Relaxed structures from a DFT study of a free-standing 0.57 nm diameter [010] nanowire of TiSi2 (Fddd); with a the shortest axis and c the longest, 15 atoms per repeat

They can include metastable forms, forms that only their symmetry keeps from distorting, and reference structures, such as a clean host or a free molecule. Many lattices were held, and may come from another functional.

A wire (10 Si and 5 Ti atoms), relaxed in PBEsol:
15
Lattice="8.2338 0 0 0 16.2 0 0 -8.1 14.0296" pbc="T F F"
Si 0.19 3.591 4.506
Ti 6.342 4.859 4.731
Si 4.089 5.462 5.136
Si 6.669 2.796 6.034
Si 1.873 2.999 6.025
Ti 4.287 3.329 6.563
Ti 0.005 4.908 6.726
Si 2.538 5.351 6.785
Si 5.836 5.417 7.155
Si 0.198 2.205 7.493
Ti 6.281 3.054 8.539
Ti 1.715 3.935 8.605
Si 4.161 5.011 8.754
Si 3.857 2.703 9.108
Si 7.493 5.129 9.06

A wire (10 Si and 5 Ti atoms), relaxed in PBEsol:
15
Lattice="8.2338 0 0 0 16.2 0 0 -8.1 14.0296" pbc="T F F"
Si 1.211 4.539 4.436
Si 3.617 4.706 4.432
Ti 6.102 4.814 4.795
Si 6.624 2.949 6.275
Si 1.824 2.978 6.271
Si 2.472 5.411 6.389
Ti 4.239 3.486 6.609
Ti 0.028 4.893 6.586
Si 5.919 5.271 7.27
Si 0.168 2.5 7.913
Ti 1.901 4.464 8.599
Ti 5.998 2.722 8.729
Si 3.523 2.578 8.924
Si 4.361 4.821 8.94
Si 7.591 4.618 9.054

A wire (10 Si and 5 Ti atoms), relaxed in r2SCAN:
15
Lattice="8.2338 0 0 0 16.2 0 0 -8.1 14.0296" pbc="T F F"
Si 0.16 3.565 4.493
Ti 6.316 4.849 4.747
Si 4.084 5.507 5.152
Si 6.662 2.74 6.02
Si 1.869 2.993 5.989
Ti 4.288 3.342 6.567
Ti 8.23 4.888 6.724
Si 2.517 5.347 6.77
Si 5.842 5.454 7.194
Si 0.209 2.168 7.453
Ti 6.323 3.058 8.552
Ti 1.722 3.9 8.607
Si 4.128 5.046 8.731
Si 7.516 5.147 9.073
Si 3.903 2.746 9.151
